Relaxed structures from a DFT study of the reaction BH3(g) → BH2* + H* (dissociative adsorption; BH2 goes to the Ge atom and H to the Si atom) at the two atoms of one dimer (bare Ge and bare Si) on clean Ge(001)-2×1

They can include metastable forms and reference structures, such as a clean host or a free molecule. Learned potentials proposed many of the starting structures, and made any amorphous part.

A slab (BGe111H35Si), relaxed in r2SCAN+rVV10 with the first 64 atoms held:
148
Lattice="16.001 0 0 0 16.001 0 0 0 25" pbc="T T F"
H 2 0.829 6
H 6 0.829 6
H 10.001 0.829 6
H 14.001 0.829 6
H 2 3.171 6
H 6 3.171 6
H 10.001 3.171 6
H 14.001 3.171 6
H 2 4.829 6
H 6 4.829 6
H 10.001 4.829 6
H 14.001 4.829 6
H 2 7.171 6
H 6 7.171 6
H 10.001 7.171 6
H 14.001 7.171 6
H 2 8.83 6
H 6 8.83 6
H 10.001 8.83 6
H 14.001 8.83 6
H 2 11.172 6
H 6 11.172 6
H 10.001 11.172 6
H 14.001 11.172 6
H 2 12.83 6
H 6 12.83 6
H 10.001 12.83 6
H 14.001 12.83 6
H 2 15.172 6
H 6 15.172 6
H 10.001 15.172 6
H 14.001 15.172 6
Ge 2 2 7
Ge 6 2 7
Ge 10.001 2 7
Ge 14.001 2 7
Ge 2 6 7
Ge 6 6 7
Ge 10.001 6 7
Ge 14.001 6 7
Ge 2 10.001 7
Ge 6 10.001 7
Ge 10.001 10.001 7
Ge 14.001 10.001 7
Ge 2 14.001 7
Ge 6 14.001 7
Ge 10.001 14.001 7
Ge 14.001 14.001 7
Ge 0 2 8.414
Ge 4 2 8.414
Ge 8.001 2 8.414
Ge 12.001 2 8.414
Ge 0 6 8.414
Ge 4 6 8.414
Ge 8.001 6 8.414
Ge 12.001 6 8.414
Ge 0 10.001 8.414
Ge 4 10.001 8.414
Ge 8.001 10.001 8.414
Ge 12.001 10.001 8.414
Ge 0 14.001 8.414
Ge 4 14.001 8.414
Ge 8.001 14.001 8.414
Ge 12.001 14.001 8.414
Ge 4.015 0 9.827
Ge 7.941 0 9.827
Ge 12.011 0 9.827
Ge 15.938 0 9.824
Ge 4.06 4 9.824
Ge 7.982 3.995 9.814
Ge 12.067 3.996 9.818
Ge 15.984 4.002 9.827
Ge 4.013 8 9.827
Ge 7.954 8.001 9.827
Ge 12.013 8 9.827
Ge 15.935 8.001 9.828
Ge 4.06 12.001 9.824
Ge 7.983 12.006 9.815
Ge 12.067 12.005 9.818
Ge 15.984 12 9.828
Ge 1.969 0 11.145
Ge 2.03 4.001 11.147
Ge 10.026 3.987 11.116
Ge 1.967 8 11.149
Ge 2.03 12.001 11.146
Ge 10.027 12.015 11.117
Ge 9.969 -0.001 11.158
Ge 9.978 8 11.165
Ge 5.975 0 11.334
Ge 13.971 0 11.329
Ge 6.032 3.996 11.326
Ge 14.026 4.006 11.336
Ge 5.982 8 11.323
Ge 13.967 8 11.339
Ge 6.031 12.004 11.325
Ge 14.026 11.994 11.336
Ge 2.001 2 12.533
Ge 10.01 2.01 12.532
Ge 1.998 6 12.539
Ge 10.038 5.962 12.501
Ge 1.999 10.002 12.537
Ge 10.038 10.039 12.5
Ge 2.001 14.002 12.536
Ge 10.01 13.992 12.537
Ge 6.003 2.002 12.797
Ge 14.003 2 12.79
Ge 5.992 6 12.782
Ge 13.982 6 12.808
Ge 5.992 10.001 12.783
Ge 13.982 10 12.809
Ge 6.002 13.999 12.795
Ge 14.003 14 12.788
Ge 0.088 1.869 14.128
Ge 8.097 1.862 14.13
Ge 3.912 2.131 14.13
Ge 11.919 2.139 14.132
Ge 3.912 5.871 14.136
Ge 11.876 5.884 14.132
Ge 8.115 6.017 14.068
Ge 0.08 6.128 14.132
Ge 0.081 9.87 14.132
Ge 8.115 9.982 14.067
Ge 3.911 10.132 14.135
Ge 11.874 10.119 14.131
Ge 3.914 13.872 14.132
Ge 11.923 13.862 14.135
Ge 0.087 14.128 14.128
Ge 8.095 14.136 14.132
Ge 3.013 0 14.917
Ge 11.018 -0.001 14.907
Ge 0.985 3.999 14.917
Ge 3.012 8 14.919
Ge 0.984 11.998 14.918
Ge 9.036 3.949 14.97
Si 11.143 8.001 15.007
Ge 9.036 12.05 14.971
Ge 8.721 8 15.371
Ge 8.632 -0.001 15.739
Ge 3.375 3.998 15.747
Ge 0.624 7.999 15.745
Ge 3.376 12.004 15.748
Ge 0.622 15.999 15.739
Ge 11.429 4.007 15.775
Ge 11.43 11.994 15.775
H 11.366 8.001 16.607
B 10.031 8.006 17.008
H 10.014 6.966 17.598
H 10.014 9.056 17.581

A slab (BGe111H35Si), relaxed in r2SCAN+rVV10 with the first 64 atoms held:
148
Lattice="16.001 0 0 0 16.001 0 0 0 25" pbc="T T F"
H 2 0.829 6
H 6 0.829 6
H 10.001 0.829 6
H 14.001 0.829 6
H 2 3.171 6
H 6 3.171 6
H 10.001 3.171 6
H 14.001 3.171 6
H 2 4.829 6
H 6 4.829 6
H 10.001 4.829 6
H 14.001 4.829 6
H 2 7.171 6
H 6 7.171 6
H 10.001 7.171 6
H 14.001 7.171 6
H 2 8.83 6
H 6 8.83 6
H 10.001 8.83 6
H 14.001 8.83 6
H 2 11.172 6
H 6 11.172 6
H 10.001 11.172 6
H 14.001 11.172 6
H 2 12.83 6
H 6 12.83 6
H 10.001 12.83 6
H 14.001 12.83 6
H 2 15.172 6
H 6 15.172 6
H 10.001 15.172 6
H 14.001 15.172 6
Ge 2 2 7
Ge 6 2 7
Ge 10.001 2 7
Ge 14.001 2 7
Ge 2 6 7
Ge 6 6 7
Ge 10.001 6 7
Ge 14.001 6 7
Ge 2 10.001 7
Ge 6 10.001 7
Ge 10.001 10.001 7
Ge 14.001 10.001 7
Ge 2 14.001 7
Ge 6 14.001 7
Ge 10.001 14.001 7
Ge 14.001 14.001 7
Ge 0 2 8.414
Ge 4 2 8.414
Ge 8.001 2 8.414
Ge 12.001 2 8.414
Ge 0 6 8.414
Ge 4 6 8.414
Ge 8.001 6 8.414
Ge 12.001 6 8.414
Ge 0 10.001 8.414
Ge 4 10.001 8.414
Ge 8.001 10.001 8.414
Ge 12.001 10.001 8.414
Ge 0 14.001 8.414
Ge 4 14.001 8.414
Ge 8.001 14.001 8.414
Ge 12.001 14.001 8.414
Ge 4.016 0 9.828
Ge 7.942 0 9.827
Ge 12.012 0 9.826
Ge 15.939 0 9.823
Ge 4.056 3.999 9.821
Ge 7.984 3.995 9.815
Ge 12.063 3.996 9.819
Ge 15.981 4.001 9.827
Ge 4.013 8 9.829
Ge 7.965 8.001 9.828
Ge 12.014 8 9.83
Ge 15.934 8.001 9.827
Ge 4.055 12.002 9.82
Ge 7.985 12.006 9.816
Ge 12.063 12.005 9.82
Ge 15.981 12 9.827
Ge 1.969 0 11.145
Ge 2.027 4 11.145
Ge 10.026 3.988 11.125
Ge 1.966 8.001 11.148
Ge 2.027 12.002 11.145
Ge 10.026 12.015 11.127
Ge 9.97 0 11.156
Ge 9.982 8 11.178
Ge 5.976 0 11.336
Ge 13.972 0 11.327
Ge 6.027 3.987 11.317
Ge 14.024 4.008 11.335
Ge 5.989 8 11.318
Ge 13.97 8 11.341
Ge 6.027 12.012 11.317
Ge 14.024 11.992 11.335
Ge 2 2 12.533
Ge 10.01 2.005 12.533
Ge 1.995 5.998 12.537
Ge 10.052 5.961 12.516
Ge 1.996 10.003 12.535
Ge 10.052 10.04 12.516
Ge 2.001 14.001 12.535
Ge 10.01 13.998 12.537
Ge 6.001 2.002 12.8
Ge 14.003 2 12.785
Ge 5.973 5.992 12.767
Ge 13.975 5.998 12.809
Ge 5.972 10.008 12.768
Ge 13.976 10.002 12.81
Ge 6.001 13.998 12.798
Ge 14.004 14 12.785
Ge 8.097 1.85 14.133
Ge 0.087 1.87 14.127
Ge 3.91 2.131 14.131
Ge 11.922 2.135 14.13
Ge 3.905 5.868 14.135
Ge 8.087 5.934 14.066
Ge 11.886 5.932 14.149
Ge 0.076 6.128 14.127
Ge 0.078 9.87 14.127
Ge 3.904 10.135 14.135
Ge 8.088 10.064 14.066
Ge 11.884 10.07 14.148
Ge 3.912 13.871 14.133
Ge 11.925 13.866 14.132
Ge 0.086 14.126 14.127
Ge 8.096 14.149 14.134
Ge 3.011 0 14.916
Ge 11.019 -0.001 14.909
Ge 0.982 4.001 14.916
Ge 3.01 8.001 14.916
Ge 0.981 11.996 14.917
Ge 9.083 3.911 14.973
Ge 9 8 15.001
Ge 9.084 12.087 14.973
Si 11.369 8.001 15.274
Ge 8.632 -0.001 15.749
Ge 3.373 3.997 15.749
Ge 0.622 7.998 15.738
Ge 3.374 12.005 15.75
Ge 0.62 15.999 15.738
Ge 11.465 4.017 15.756
Ge 11.467 11.984 15.755
H 8.881 7.999 16.704
B 10.251 8.003 17
H 10.276 6.963 17.595
H 10.272 9.046 17.59
